Relaxed surfaces of ScVO4 (I41/amd)

Miller indices refer to the conventional cell with roughly a = 6.8 Å, c = 6.1 Å. A slab's termination, or an adsorbate's site, needn't be the most stable one. Unless it was free, the lattice is the bulk crystal's, which may come from another functional.

A (100) slab with H2O added as an adsorbate (2 H, 49 O, 12 Sc and 12 V atoms), relaxed in r2SCAN with the first 24 atoms held:
75
Lattice="6.7811 0 0 0 12.2325 0 0 0 24.297" pbc="T T F"
O 5.478 2.68 6.272
O 2.085 3.413 6.273
O 4.676 8.795 6.272
O 1.28 9.528 6.274
O 0.742 1.014 7.33
O 4.131 5.082 7.329
O 2.626 7.13 7.331
O 6.018 11.197 7.332
O 3.424 1.299 7.379
V 2.033 2.218 7.422
V 5.423 3.878 7.419
O 0.032 4.798 7.376
O 6.726 7.415 7.385
V 1.336 8.334 7.424
V 4.727 9.993 7.418
O 3.336 10.913 7.37
Sc 5.426 1.018 7.623
Sc 2.034 5.077 7.625
Sc 4.724 7.133 7.623
Sc 1.336 11.194 7.622
O 5.355 2.832 8.819
O 1.965 3.266 8.82
O 4.791 8.948 8.819
O 1.408 9.384 8.821
O 5.107 0.374 9.602
O 1.715 5.729 9.6
O 5.027 6.496 9.606
O 1.655 11.833 9.619
V 1.685 0.717 10.913
O 0.397 1.838 10.863
O 3.007 1.795 10.947
Sc 5.09 2.335 10.888
Sc 1.688 3.755 10.888
O 3.781 4.247 10.877
O 6.395 4.306 10.89
V 5.068 5.367 10.888
V 1.68 6.841 10.894
O 0.357 7.912 10.936
O 2.968 7.961 10.88
Sc 5.056 8.451 10.887
Sc 1.673 9.882 10.919
O 3.749 10.426 10.917
O 6.36 10.362 10.873
V 5.078 11.486 10.891
O 5.108 0.347 12.196
O 1.699 5.741 12.193
O 5.066 6.446 12.202
O 1.651 11.87 12.225
O 4.936 2.804 12.972
O 1.357 3.322 12.965
O 5.222 8.901 12.965
O 1.947 9.438 13.004
Sc 4.825 0.978 14.16
Sc 1.388 5.14 14.169
Sc 5.329 7.084 14.173
O 2.744 1.149 14.3
V 1.397 2.26 14.343
O 6.717 10.825 14.345
Sc 1.952 11.308 14.274
V 4.806 3.84 14.37
O 3.399 4.739 14.366
O 0.651 7.171 14.403
O 3.305 7.347 14.413
V 1.96 8.353 14.362
V 5.307 9.949 14.357
O 0.083 1.202 14.499
O 6.064 5.069 14.496
O 4.063 11.204 14.493
O 4.783 2.642 15.522
O 1.369 3.432 15.518
O 5.366 8.758 15.518
O 2.011 9.473 15.582
O 1.647 11.878 16.443
H 0.862 0.187 16.584
H 1.475 11.004 16.824

A (100) slab (48 O, 12 Sc and 12 V atoms), relaxed in r2SCAN with the first 24 atoms held:
72
Lattice="6.7811 0 0 0 12.2325 0 0 0 24.297" pbc="T T F"
O 5.478 2.68 6.272
O 2.085 3.413 6.273
O 4.676 8.795 6.272
O 1.28 9.528 6.274
O 0.742 1.014 7.33
O 4.131 5.082 7.329
O 2.626 7.13 7.331
O 6.018 11.197 7.332
O 3.424 1.299 7.379
V 2.033 2.218 7.422
V 5.423 3.878 7.419
O 0.032 4.798 7.376
O 6.726 7.415 7.385
V 1.336 8.334 7.424
V 4.727 9.993 7.418
O 3.336 10.913 7.37
Sc 5.426 1.018 7.623
Sc 2.034 5.077 7.625
Sc 4.724 7.133 7.623
Sc 1.336 11.194 7.622
O 5.355 2.832 8.819
O 1.965 3.266 8.82
O 4.791 8.948 8.819
O 1.408 9.384 8.821
O 5.087 0.373 9.601
O 1.696 5.725 9.601
O 5.061 6.488 9.601
O 1.674 11.844 9.599
V 1.685 0.717 10.897
O 0.379 1.814 10.87
O 2.991 1.814 10.926
Sc 5.075 2.345 10.898
Sc 1.683 3.752 10.899
O 3.768 4.284 10.871
O 6.38 4.283 10.924
V 5.074 5.381 10.898
V 1.684 6.833 10.898
O 0.378 7.93 10.924
O 2.99 7.929 10.871
Sc 5.074 8.462 10.897
Sc 1.685 9.869 10.899
O 3.769 10.4 10.924
O 6.38 10.399 10.869
V 5.075 11.497 10.897
O 5.063 0.371 12.194
O 1.67 5.725 12.195
O 5.087 6.487 12.195
O 1.697 11.841 12.193
O 4.797 2.831 12.975
O 1.402 3.265 12.977
O 5.354 8.948 12.975
O 1.966 9.381 12.976
Sc 4.725 1.018 14.173
Sc 1.333 5.08 14.174
Sc 5.425 7.135 14.173
Sc 2.035 11.195 14.172
O 6.726 1.3 14.421
V 1.335 2.219 14.376
V 4.726 3.878 14.374
O 3.335 4.797 14.414
O 3.424 7.416 14.422
V 2.033 8.335 14.376
V 5.424 9.995 14.374
O 0.033 10.914 14.415
O 2.626 1.015 14.464
O 6.016 5.083 14.466
O 0.742 7.131 14.466
O 4.132 11.199 14.466
O 4.672 2.682 15.522
O 1.283 3.416 15.524
O 5.478 8.8 15.523
O 2.085 9.532 15.524

A (100) slab with NH3 added as an adsorbate (3 H, 1 N, 48 O, 12 Sc and 12 V atoms), relaxed in r2SCAN with the first 24 atoms held:
76
Lattice="6.7811 0 0 0 12.2325 0 0 0 24.297" pbc="T T F"
O 5.478 2.68 6.272
O 2.085 3.413 6.273
O 4.676 8.795 6.272
O 1.28 9.528 6.274
O 0.742 1.014 7.33
O 4.131 5.082 7.329
O 2.626 7.13 7.331
O 6.018 11.197 7.332
O 3.424 1.299 7.379
V 2.033 2.218 7.422
V 5.423 3.878 7.419
O 0.032 4.798 7.376
O 6.726 7.415 7.385
V 1.336 8.334 7.424
V 4.727 9.993 7.418
O 3.336 10.913 7.37
Sc 5.426 1.018 7.623
Sc 2.034 5.077 7.625
Sc 4.724 7.133 7.623
Sc 1.336 11.194 7.622
O 5.355 2.832 8.819
O 1.965 3.266 8.82
O 4.791 8.948 8.819
O 1.408 9.384 8.821
O 5.106 0.374 9.6
O 1.718 5.725 9.604
O 5.026 6.495 9.604
O 1.645 11.829 9.626
V 1.682 0.719 10.918
O 0.393 1.843 10.873
O 3.007 1.795 10.941
Sc 5.087 2.338 10.889
Sc 1.691 3.759 10.88
O 3.783 4.248 10.878
O 6.397 4.311 10.896
V 5.069 5.371 10.889
V 1.678 6.846 10.893
O 0.352 7.911 10.931
O 2.965 7.965 10.879
Sc 5.053 8.453 10.892
Sc 1.667 9.887 10.917
O 3.744 10.426 10.916
O 6.354 10.359 10.876
V 5.072 11.485 10.887
O 5.1 0.343 12.193
O 1.703 5.757 12.2
O 5.061 6.458 12.198
O 1.652 11.884 12.237
O 4.925 2.806 12.979
O 1.399 3.341 12.953
O 5.219 8.914 12.982
O 1.912 9.442 12.995
Sc 4.852 0.964 14.153
Sc 1.4 5.154 14.172
Sc 5.312 7.077 14.172
O 2.772 1.159 14.331
V 1.416 2.258 14.314
V 1.947 8.349 14.343
Sc 1.928 11.319 14.308
O 0.117 1.179 14.394
V 4.819 3.825 14.389
O 3.401 4.709 14.433
O 0.63 7.173 14.419
O 3.278 7.312 14.368
V 5.287 9.941 14.388
O 6.703 10.812 14.426
O 6.067 5.065 14.482
O 4.054 11.207 14.524
O 4.844 2.614 15.535
O 1.333 3.405 15.512
O 5.311 8.738 15.539
O 2.032 9.452 15.568
N 1.681 11.906 16.555
H 1.351 0.601 16.796
H 1.031 11.225 16.935
H 2.565 11.759 17.03

A (100) slab with NH3 added as an adsorbate (3 H, 1 N, 48 O, 12 Sc and 12 V atoms), relaxed in r2SCAN with the first 24 atoms held:
76
Lattice="6.7811 0 0 0 12.2325 0 0 0 24.297" pbc="T T F"
O 5.478 2.68 6.272
O 2.085 3.413 6.273
O 4.676 8.795 6.272
O 1.28 9.528 6.274
O 0.742 1.014 7.33
O 4.131 5.082 7.329
O 2.626 7.13 7.331
O 6.018 11.197 7.332
O 3.424 1.299 7.379
V 2.033 2.218 7.422
V 5.423 3.878 7.419
O 0.032 4.798 7.376
O 6.726 7.415 7.385
V 1.336 8.334 7.424
V 4.727 9.993 7.418
O 3.336 10.913 7.37
Sc 5.426 1.018 7.623
Sc 2.034 5.077 7.625
Sc 4.724 7.133 7.623
Sc 1.336 11.194 7.622
O 5.355 2.832 8.819
O 1.965 3.266 8.82
O 4.791 8.948 8.819
O 1.408 9.384 8.821
O 5.202 0.37 9.6
O 1.811 5.731 9.605
O 4.941 6.492 9.604
O 1.535 11.834 9.631
V 1.697 0.71 10.926
O 3.103 1.659 10.894
O 0.493 1.944 10.926
Sc 5.162 2.32 10.887
Sc 1.774 3.772 10.883
O 3.884 4.155 10.867
O 6.493 4.43 10.896
V 5.088 5.375 10.889
V 1.657 6.836 10.899
O 0.252 7.779 10.902
O 2.861 8.06 10.914
Sc 4.974 8.435 10.89
Sc 1.582 9.903 10.921
O 6.254 10.273 10.892
O 3.649 10.54 10.892
V 5.048 11.491 10.887
O 5.195 0.362 12.182
O 1.806 5.731 12.192
O 4.914 6.467 12.188
O 1.568 11.863 12.235
O 2.089 3.291 12.949
O 5.343 2.85 12.973
O 4.797 8.944 12.97
O 1.333 9.406 12.992
Sc 5.406 1.022 14.137
Sc 2.075 5.083 14.165
Sc 4.713 7.129 14.163
V 2.06 2.217 14.321
O 6.724 7.331 14.341
V 1.303 8.306 14.339
Sc 1.317 11.242 14.315
O 0.694 1.123 14.357
O 3.389 1.193 14.427
V 5.44 3.866 14.389
O 0.086 4.724 14.433
V 4.746 9.973 14.379
O 3.317 10.804 14.404
O 4.17 5.088 14.514
O 2.625 7.128 14.453
O 5.991 11.232 14.54
O 5.431 2.657 15.531
O 2.127 3.373 15.51
O 4.713 8.772 15.529
O 1.208 9.409 15.564
N 1.705 11.883 16.532
H 2.542 0.219 16.601
H 0.953 0.162 16.979
H 1.858 11.023 17.046

A (100) slab (48 O, 12 Sc and 12 V atoms), relaxed in r2SCAN with the first 24 atoms held:
72
Lattice="6.7811 0 0 0 12.2325 0 0 0 24.297" pbc="T T F"
O 5.478 2.68 6.272
O 2.085 3.413 6.273
O 4.676 8.795 6.272
O 1.28 9.528 6.274
O 0.742 1.014 7.33
O 4.131 5.082 7.329
O 2.626 7.13 7.331
O 6.018 11.197 7.332
O 3.424 1.299 7.379
V 2.033 2.218 7.422
V 5.423 3.878 7.419
O 0.032 4.798 7.376
O 6.726 7.415 7.385
V 1.336 8.334 7.424
V 4.727 9.993 7.418
O 3.336 10.913 7.37
Sc 5.426 1.018 7.623
Sc 2.034 5.077 7.625
Sc 4.724 7.133 7.623
Sc 1.336 11.194 7.622
O 5.355 2.832 8.819
O 1.965 3.266 8.82
O 4.791 8.948 8.819
O 1.408 9.384 8.821
O 5.217 0.369 9.606
O 1.824 5.729 9.607
O 4.932 6.485 9.606
O 1.545 11.846 9.605
V 1.707 0.712 10.902
O 3.118 1.647 10.894
O 0.511 1.948 10.899
Sc 5.18 2.324 10.9
Sc 1.785 3.774 10.899
O 3.898 4.15 10.902
O 6.504 4.448 10.895
V 5.093 5.385 10.902
V 1.663 6.827 10.902
O 0.252 7.764 10.894
O 2.859 8.062 10.901
Sc 4.971 8.438 10.898
Sc 1.582 9.891 10.899
O 6.25 10.267 10.901
O 3.644 10.568 10.896
V 5.056 11.503 10.902
O 5.229 0.384 12.188
O 1.833 5.716 12.191
O 4.922 6.498 12.189
O 1.534 11.833 12.19
O 5.447 2.862 12.973
O 2.048 3.237 12.971
O 4.703 8.977 12.971
O 1.319 9.354 12.969
Sc 5.498 1.054 14.17
Sc 2.108 5.041 14.171
Sc 4.648 7.169 14.169
Sc 1.255 11.159 14.17
O 3.504 1.286 14.407
V 2.105 2.187 14.371
V 5.497 3.907 14.377
O 0.117 4.805 14.428
O 6.644 7.405 14.403
V 1.262 8.305 14.369
V 4.65 10.022 14.374
O 3.249 10.918 14.422
O 0.802 0.992 14.491
O 4.195 5.103 14.488
O 2.563 7.109 14.49
O 5.952 11.219 14.486
O 5.54 2.71 15.522
O 2.161 3.38 15.52
O 4.606 8.824 15.519
O 1.204 9.498 15.517
